Relaxed crystal structures

La2ON (R-3m), relaxed in PBEsol:
{"group": "R-3m", "cell": {"a": 3.656, "c": 17.893}, "sites": [["La", "6c", 0, 0, 0.2515], ["N", "3a", 0, 0, 0], ["O", "3b", 0, 0, 0.5]]}
